Relaxed point defects in Zr25Pd3Ge12 (Ama2)

Each is one defect in a periodic cell, named by the atoms that it adds and removes. Nearby atoms may have rearranged, and its site needn't be the most stable one. Unless it was free, the lattice is the bulk crystal's, which may come from another functional.

One interstitial N atom (Ge48NPd12Zr100, net moment 0.9 μB), relaxed in r2SCAN with the lattice free:
161
Lattice="11.2328 -0.0009 0.0038 0.0048 0.0114 14.0041 -16.8404 -20.2111 20.984" pbc="T T T"
Zr 1.4 -0.915 1.617
Zr 7 -0.929 1.641
Pd -1.159 -1.588 2.802
Pd 4.459 -1.58 2.831
Pd 1.166 -2.377 4.197
Pd 6.774 -2.388 4.222
Zr 2.815 -0.222 4.537
Zr 8.432 -0.248 4.534
Zr -1.385 -3.081 5.356
Zr 4.229 -3.082 5.384
Pd 3.987 -0.787 6.944
Pd 9.827 -0.745 6.93
Zr -1.402 -6.105 7.006
Zr 4.215 -6.108 7.008
Zr 1.37 -2.114 6.955
Zr 7.07 -2.124 6.971
Zr -4.203 -5.075 8.752
Zr 1.41 -5.079 8.756
Zr -1.393 -3.018 8.792
Zr 4.224 -3.011 8.779
Zr -5.612 -8.083 9.324
Zr -2.804 -8.085 9.319
Zr 0.004 -8.084 9.326
Zr 2.812 -8.086 9.323
Zr 8.448 0.008 9.383
Ge -1.398 -5.608 9.711
Ge 4.218 -5.606 9.711
Ge 1.396 -2.482 9.685
Ge 7.013 -2.471 9.689
Ge -1.399 -9.653 11.277
Ge -7.017 -9.649 11.275
Ge -4.205 -6.513 11.274
Ge 1.412 -6.517 11.279
Ge 9.854 -1.559 11.301
Ge 4.254 -1.547 11.271
Zr -2.801 -4.03 11.646
Zr 2.817 -4.026 11.644
Zr 0.01 -4.046 11.67
Zr 5.623 -4.042 11.668
Zr -4.209 -9.106 12.211
Zr 1.41 -9.112 12.217
Zr -1.403 -7.06 12.214
Zr 4.215 -7.058 12.217
Zr 1.412 -1.014 12.22
Zr 7.027 -1.007 12.211
Ge -7.036 -13.031 13.986
Ge -1.432 -12.97 13.992
Ge -4.2 -11.209 13.989
Ge 1.409 -11.227 13.992
Zr -7.012 -10.128 13.99
Zr -1.401 -10.116 13.993
Zr -4.212 -6.025 13.978
Zr 1.406 -6.026 13.981
Ge -1.426 -4.963 13.994
Ge 4.189 -4.956 13.994
Ge 1.439 -3.121 13.992
Ge 7.05 -3.115 13.991
Zr -1.395 -2.067 13.986
Zr 4.232 -2.053 13.979
Zr -7.011 -15.119 15.766
Zr -4.2 -9.106 15.769
Zr 1.418 -9.108 15.764
Zr -1.39 -7.065 15.781
Zr 4.226 -7.061 15.781
Zr -8.412 -12.105 16.322
Zr -5.61 -12.13 16.321
Zr -2.807 -12.116 16.339
Zr 0.005 -12.144 16.315
Zr 0.006 -4.098 16.299
Zr 5.621 -4.095 16.299
Zr -2.805 -3.981 16.358
Zr 2.816 -3.971 16.364
Ge -4.185 -14.603 16.708
Ge -1.387 -9.654 16.709
Ge -7.005 -9.648 16.703
Ge -4.178 -6.516 16.693
Ge 1.44 -6.516 16.694
Ge -9.783 -14.563 16.756
Ge -7.022 -13.688 18.282
Ge -1.399 -13.696 18.269
Ge -4.216 -10.556 18.281
Ge 1.398 -10.556 18.279
Ge -1.428 -5.599 18.295
Ge 4.188 -5.597 18.298
Zr -11.221 -16.154 18.627
Zr -5.612 -8.07 18.649
Zr -8.41 -16.177 18.671
Zr -5.605 -16.158 18.653
Zr -2.799 -16.161 18.674
Zr -2.804 -8.091 18.665
Zr 0.006 -8.07 18.651
Zr 2.813 -8.09 18.663
Zr -9.825 -13.135 19.229
Zr -4.213 -13.143 19.224
Zr -7.017 -11.096 19.215
Zr -1.402 -11.102 19.216
Zr -4.212 -5.079 19.206
Zr 1.394 -5.076 19.212
Zr -9.823 -18.145 20.96
Zr -4.202 -18.139 20.979
Ge -12.601 -17.079 20.988
Ge -6.992 -17.079 20.995
Ge -9.85 -15.243 20.992
Ge -4.229 -15.244 21.002
Zr -7.014 -14.174 20.985
Zr -1.398 -14.171 20.984
Zr -4.205 -10.069 20.994
Zr 1.412 -10.067 20.996
Ge -7.008 -8.992 20.991
Ge -1.391 -8.997 20.993
Ge -4.211 -7.174 20.988
Ge 1.408 -7.175 20.99
Zr -12.593 -19.28 22.648
Zr -7.041 -19.286 22.623
Zr -9.808 -13.129 22.769
Zr -4.199 -13.135 22.78
Zr -7.009 -11.097 22.771
Zr -1.392 -11.098 22.776
Zr -8.43 -16.124 23.294
Zr -2.799 -16.095 23.314
Zr -11.23 -16.206 23.373
Zr -5.609 -16.234 23.371
Ge -6.983 -13.693 23.702
Ge -1.367 -13.689 23.714
Ge -4.204 -10.546 23.708
Ge 1.41 -10.547 23.713
Pd -15.184 -18.623 23.786
Pd -9.681 -18.628 23.84
Pd -12.827 -17.856 25.176
Pd -7.266 -17.823 25.209
Ge -9.829 -14.567 25.255
Ge -4.225 -14.604 25.305
Zr -5.607 -19.949 25.601
Zr -2.806 -12.122 25.644
Zr -8.413 -12.111 25.653
Zr -5.611 -12.114 25.668
Zr 0.006 -12.122 25.679
Zr -11.212 -20.035 25.816
Zr -7.06 -15.129 26.221
Zr -12.581 -15.149 26.326
Zr -9.897 -17.076 26.417
Zr -4.142 -17.134 26.364
Pd -15.393 -19.458 27.915
Pd -9.502 -19.406 27.917
Zr -7.008 -18.06 27.962
Zr -12.577 -17.985 27.981
N -11.224 -16.113 28.022
Zr -9.873 -14.182 28.013
Zr -4.201 -14.095 28.011
Zr -9.862 -17.092 29.685
Zr -12.567 -15.15 29.688
Zr -4.146 -17.178 29.776
Zr -11.203 -20.176 30.21
Zr -14.03 -20.196 30.348
Zr -5.608 -20.194 30.315
Ge -12.623 -17.733 30.728
Ge -6.996 -17.698 30.688
Ge -9.838 -18.621 32.247
Ge -15.439 -18.628 32.282
Zr -12.631 -19.181 33.221
Zr -7.013 -19.179 33.227
